Relaxed point defects in GeSi3Mn4Co4Ni4 (P-43m)

Each is one defect in a periodic cell, named by the atoms that it adds and removes. Nearby atoms may have rearranged, and its site needn't be the most stable one. Unless it was free, the lattice is the bulk crystal's, which may come from another functional.

One Co vacancy (Co15Ge4Mn16Ni16Si12, net moment 91.1 μB), relaxed in r2SCAN:
63
Lattice="5.6973 -5.6973 -5.6973 5.6973 5.6973 -5.6973 5.6973 5.6973 5.6973" pbc="T T T"
Co 9.963 1.429 -7.159
Mn 8.549 -0.002 -5.714
Si 8.538 2.839 -5.702
Mn 11.378 2.852 -5.699
Mn 5.799 -2.954 -5.596
Ni 7.13 -1.394 -4.264
Co 7.131 1.433 -4.264
Ni 9.947 1.435 -4.261
Ni 7.133 4.201 -4.262
Ni 12.831 4.25 -4.262
Co 4.269 4.269 -4.257
Co 9.933 4.265 -4.269
Mn 5.799 5.799 -2.954
Si 8.54 -0.003 -2.854
Si 5.693 2.839 -2.857
Si 11.39 2.841 -2.859
Si 14.233 5.693 -2.857
Si 5.673 -2.839 -2.839
Mn 5.681 -0.002 -2.845
Mn 8.55 2.837 -2.844
Si 8.555 5.673 -2.839
Mn 11.393 5.681 -2.845
Co 7.139 -1.466 -1.466
Ni 4.278 4.278 -1.479
Co 7.126 4.265 -1.461
Co 9.928 7.139 -1.466
Co 1.44 -1.428 -1.428
Ni 4.219 -1.419 -1.419
Co 4.236 1.429 -1.432
Ni 7.134 1.435 -1.448
Co 9.966 1.44 -1.428
Ni 9.976 4.219 -1.419
Co 12.823 4.236 -1.432
Ni 7.13 7.13 -1.394
Ni 12.83 7.134 -1.448
Ge 5.696 -0.009 -0.009
Mn 8.538 -0.018 -0.018
Si 8.536 2.841 -0.004
Si 2.858 2.858 -0.025
Mn 5.696 2.852 -0.016
Ge 5.688 5.688 -0.002
Mn 8.549 5.681 -0.002
Ge 11.386 5.696 -0.009
Si 8.54 8.54 -0.003
Mn 11.376 8.538 -0.018
Mn 2.743 0.102 0.102
Ni 4.303 1.433 1.433
Co 7.13 1.433 1.433
Ni 9.899 1.435 1.435
Co 4.231 4.231 1.441
Ni 7.132 4.25 1.437
Co 9.963 4.236 1.429
Co 7.131 7.131 1.433
Ni 9.947 7.134 1.435
Mn 2.715 2.715 2.715
Si 5.694 2.843 2.843
Mn 5.679 5.679 2.841
Si 8.538 5.693 2.839
Mn 8.55 8.55 2.837
Mn 8.534 2.853 2.853
Ni 4.213 4.213 4.213
Ni 7.133 7.133 4.201
Ge 5.695 5.695 5.695
